Relaxed structures: MgCu2SiTe4

In MgCu2SiTe4, every Si atom was replaced by Ge or Sn. Each began in the structure of MgCu2SiTe4, and the atoms and the lattice relaxed within its symmetry.

MgCu2SiTe4 (I-42m), relaxed in PBEsol (VASP):
{"group": "I-42m", "cell": {"a": 6.107, "c": 11.694}, "sites": [["Cu", "4d", 0, 0.5, 0.25], ["Mg", "2a", 0, 0, 0], ["Si", "2b", 0, 0, 0.5], ["Te", "8i", 0.232, 0.232, 0.6349]]}

MgCu2SiTe4 (I-42m), relaxed in LDA (Quantum ESPRESSO):
{"group": "I-42m", "cell": {"a": 6.051, "c": 11.631}, "sites": [["Cu", "4d", 0, 0.5, 0.25], ["Mg", "2a", 0, 0, 0], ["Si", "2b", 0, 0, 0.5], ["Te", "8i", 0.2331, 0.2331, 0.6349]]}

MgCu2GeTe4 (I-42m), relaxed in PBEsol (VASP):
{"group": "I-42m", "cell": {"a": 6.137, "c": 11.848}, "sites": [["Cu", "4d", 0, 0.5, 0.25], ["Ge", "2b", 0, 0, 0.5], ["Mg", "2a", 0, 0, 0], ["Te", "8i", 0.2381, 0.2381, 0.638]]}

MgCu2GeTe4 (I-42m), relaxed in LDA (Quantum ESPRESSO):
{"group": "I-42m", "cell": {"a": 6.081, "c": 11.772}, "sites": [["Cu", "4d", 0, 0.5, 0.25], ["Ge", "2b", 0, 0, 0.5], ["Mg", "2a", 0, 0, 0], ["Te", "8i", 0.239, 0.239, 0.6379]]}

MgCu2SnTe4 (I-42m), relaxed in LDA (Quantum ESPRESSO):
{"group": "I-42m", "cell": {"a": 6.129, "c": 12.178}, "sites": [["Cu", "4d", 0, 0.5, 0.25], ["Mg", "2a", 0, 0, 0], ["Sn", "2b", 0, 0, 0.5], ["Te", "8i", 0.2488, 0.2488, 0.1421]]}

MgCu2GeTe4 (I-42m), held on the lattice of MgCu2SiTe4, relaxed in PBEsol (VASP):
{"group": "I-42m", "cell": {"a": 6.107, "c": 11.693}, "sites": [["Cu", "4d", 0, 0.5, 0.25], ["Ge", "2b", 0, 0, 0.5], ["Mg", "2a", 0, 0, 0], ["Te", "8i", 0.2384, 0.2384, 0.6381]]}

MgCu2GeTe4 (I-42m), held on the lattice of MgCu2SiTe4, relaxed in LDA (Quantum ESPRESSO):
{"group": "I-42m", "cell": {"a": 6.051, "c": 11.63}, "sites": [["Cu", "4d", 0, 0.5, 0.25], ["Ge", "2b", 0, 0, 0.5], ["Mg", "2a", 0, 0, 0], ["Te", "8i", 0.2393, 0.2393, 0.6378]]}

MgCu2GeTe4 (I-42m), held on the lattice of MgCu2SiTe4, relaxed in r2SCAN (VASP):
{"group": "I-42m", "cell": {"a": 6.132, "c": 11.818}, "sites": [["Cu", "4d", 0, 0.5, 0.25], ["Ge", "2b", 0, 0, 0.5], ["Mg", "2a", 0, 0, 0], ["Te", "8i", 0.2383, 0.2383, 0.6362]]}
